Relaxed point defects in CoRuP2 (P21/m)

Each is one defect in a periodic cell, named by the atoms that it adds and removes. Nearby atoms may have rearranged, and its site needn't be the most stable one. Unless it was free, the lattice is the bulk crystal's, which may come from another functional.

One interstitial H atom (Co8HP16Ru8), relaxed in r2SCAN with the lattice free:
33
Lattice="5.1688 0.036 5.7904 10.4037 0.0616 -0.0046 -25.9699 6.5683 0.0172" pbc="T T T"
H -15.945 5.194 0.16
P -8.891 2.455 0.411
P -3.653 2.491 0.414
P -19.22 5.754 0.441
P -13.918 5.85 0.427
Co 5.184 0.833 1.172
Co -0.009 0.857 1.182
Co -10.45 4.13 1.175
Co -5.262 4.093 1.185
Ru 2.579 0.913 1.711
Ru 7.767 0.868 1.653
Ru -13.068 4.101 1.696
Ru -7.873 4.1 1.687
P -6.16 2.454 2.42
P -0.963 2.502 2.389
P -16.524 5.764 2.408
P -11.367 5.8 2.377
P 6.126 0.894 3.319
P 0.931 0.851 3.366
P -9.466 4.156 3.387
P -4.226 4.171 3.387
Ru -2.613 2.402 4.031
Ru 2.609 2.527 4.078
Ru -18.132 5.806 4.074
Ru -12.93 5.805 4.073
Co -5.214 2.518 4.578
Co -0.024 2.53 4.588
Co -15.553 5.787 4.599
Co -10.321 5.905 4.585
P 3.625 0.86 5.333
P 8.863 0.879 5.343
P -1.68 4.095 5.322
P -6.775 4.152 5.323
